Relaxed structures: ZnSe/Zn0.375Cd0.625S on GaAs(110)

Each layer is strained to the substrate's lattice, and an alloy is one quasirandom cell.

A superlattice of the two layers (Cd20S32Se32Zn44), relaxed in r2SCAN:
128
Lattice="7.9917 0 0 0 11.302 0 0 0 32.0615" pbc="T T T"
Zn 0.021 5.691 0.944
Zn 0.018 0.109 1.016
Zn 3.968 0.115 1.006
Se 1.992 4.247 0.957
Zn 3.966 5.693 1.014
Se 5.99 10.024 1.039
Se 5.99 4.354 1.148
Se 1.992 9.989 1.103
Se 7.99 7.134 2.95
Se 3.99 1.494 3.029
Se 7.984 1.494 3.033
Zn 1.988 2.901 3.006
Se 3.982 7.14 3
Zn 5.987 8.555 3.003
Zn 5.988 2.898 3.087
Zn 1.989 8.547 3.065
Zn 3.993 0.065 5.012
Zn 7.981 0.066 5.018
Se 1.989 4.321 5.001
Zn 3.985 5.735 5.008
Zn 7.987 5.74 4.979
Se 5.989 9.95 5.016
Se 1.99 9.965 5.045
Se 5.988 4.332 5.053
Se 3.994 1.492 7.001
Se 7.988 1.486 7.015
Zn 1.991 2.904 7.007
Zn 5.994 2.9 7.027
Se 0 7.133 6.999
Se 3.991 7.136 7.017
Zn 1.993 8.544 7.028
Zn 5.993 8.543 7.018
Zn 0.002 0.073 9.014
Zn 3.998 0.074 8.991
Se 1.998 4.306 9.018
Se 5.997 4.317 9.014
Zn 0.006 5.725 9.008
Zn 3.994 5.721 9.015
Se 2 9.967 9.013
Se 5.995 9.963 9.013
Se 0.004 1.483 11.015
Se 4.002 1.486 10.983
Zn 2.002 2.897 11.027
Zn 5.999 2.897 11
Se 0.008 7.15 11.001
Se 3.999 7.144 11.008
Zn 2.005 8.556 11.008
Zn 5.998 8.555 11.017
Zn 0.004 0.073 13.015
Zn 4.008 0.071 12.973
Se 1.999 4.326 13.023
Se 6.002 4.339 12.966
Zn 0.008 5.738 12.997
Zn 3.998 5.745 13.014
Se 6.002 9.947 13.032
Se 2.005 9.961 13.004
Se 4.002 1.575 14.894
Se 0.001 1.491 15.01
Zn 6.019 2.946 14.966
Se 0.012 7.074 15.046
Se 3.995 7.126 15.036
Zn 1.978 8.524 14.981
Zn 6.025 8.526 15.04
Zn 1.979 2.94 15.051
S 5.997 4.346 16.815
Zn 3.974 5.554 16.944
S 1.888 9.878 16.864
S 6.122 9.901 16.921
Zn 0.026 11.275 16.948
S 1.999 4.231 17.011
Zn 0.026 5.548 16.994
Cd 3.99 11.271 16.963
S 0.123 1.371 18.817
Cd 6.043 2.823 18.823
Cd 1.959 8.326 18.85
Zn 1.963 2.825 18.928
S 4.004 6.861 18.856
Cd 6.053 8.335 18.917
S 3.887 1.515 18.953
S 0.015 6.731 19.013
S 6.099 4.197 20.928
S 1.999 9.745 20.925
Cd 0.04 0.025 20.965
Cd 3.962 0.009 20.978
S 1.863 4.009 20.988
Zn 0.033 5.468 20.994
Cd 3.928 5.487 20.981
S 5.999 9.822 20.963
S 3.879 1.498 23.005
Zn 1.962 2.814 23.04
Cd 6.036 2.799 23.008
S 0.015 6.724 22.985
Cd 1.955 8.332 22.997
Cd 6.049 8.336 23.011
S 0.121 1.37 23.108
S 3.993 6.865 23.101
S 1.999 4.166 24.989
S 5.988 4.346 24.984
Zn 0.035 5.496 24.992
Zn 3.956 5.515 24.992
S 1.875 9.878 24.982
S 6.122 9.943 24.982
Zn 0.037 11.296 24.99
Cd 3.969 11.286 25.024
S 0.12 1.384 26.862
Zn 1.964 2.823 26.942
S 3.993 6.862 26.883
Cd 6.052 8.33 26.946
S 3.88 1.507 27.035
Cd 6.034 2.811 26.965
S 0.015 6.717 27.004
Cd 1.953 8.325 26.958
Cd 0.036 0.031 29.001
S 1.868 4.011 28.997
Zn 0.033 5.475 29.01
Cd 3.926 5.497 29.015
S 1.995 9.765 29.009
S 5.994 9.844 28.971
Cd 3.958 0.02 29.073
S 6.093 4.204 29.054
Zn 1.967 2.785 31.026
S 0.006 6.806 30.958
Cd 6.029 8.392 31.032
S 0.106 1.386 31.14
Cd 6.001 2.791 31.125
S 3.997 6.908 31.115
Cd 1.967 8.383 31.101
S 3.87 1.434 31.16
